Relaxed point defects in YON4La4 (C2/m)

Each is one defect in a periodic cell, named by the atoms that it adds and removes. Nearby atoms may have rearranged, and its site needn't be the most stable one. Unless it was free, the lattice is the bulk crystal's, which may come from another functional.

One interstitial O atom (La20N20O6Y5), relaxed in r2SCAN+rVV10 with the lattice free:
51
Lattice="4.4596 0 -7.8495 10.5753 9.1859 -7.8595 -13.3788 -18.3719 23.5484" pbc="T T T"
La 11.109 7.35 -10.92
N 9.536 5.496 -10.131
La 7.831 3.67 -9.377
N 8.966 3.628 -7.141
La 7.206 1.825 -6.354
N 5.506 0.041 -5.535
O 8.236 5.139 -4.118
La 6.675 -0.008 -3.077
La 6.648 3.657 -3.073
O 2.794 -1.836 -2.866
N 5.059 1.81 -2.295
N 5.4 -1.836 -2.205
La 3.376 -3.651 -1.57
La 3.376 -0.021 -1.57
N 1.41 -1.836 -0.486
Y 0.007 -3.666 -0.006
Y 0.007 -0.006 -0.006
Y 6.116 1.825 -0.013
N 4.534 -3.667 0.727
N 4.534 -0.004 0.727
La 2.738 -1.836 1.49
N 1.046 -3.712 2.314
La -0.54 -5.526 3.045
La -0.517 -1.836 3.025
O -2.209 -7.374 3.906
La 2.188 -7.329 4.776
La 2.215 -3.663 4.772
N 0.599 -5.482 5.555
La -1.088 -7.341 6.321
N -2.821 -9.15 7.101
N -2.868 -5.494 7.103
Y -4.438 -11.022 7.829
Y 1.656 -5.496 7.836
N 0.047 -7.3 8.557
La -1.713 -5.496 9.345
La -1.703 -9.165 9.366
N -3.437 -7.361 10.088
N -3.41 -11.022 10.177
La -4.992 -12.855 10.893
La -4.992 -9.188 10.893
O -0.684 -8.81 11.581
O -6.669 -14.67 11.755
O -6.631 -11.022 11.776
N -3.843 -9.167 13.418
La -5.55 -11.022 14.18
N -7.328 -16.549 14.952
N -7.28 -12.894 14.95
N -4.466 -11.022 16.447
La -6.163 -12.878 17.215
N -7.897 -14.682 17.937
La -9.459 -16.517 18.744
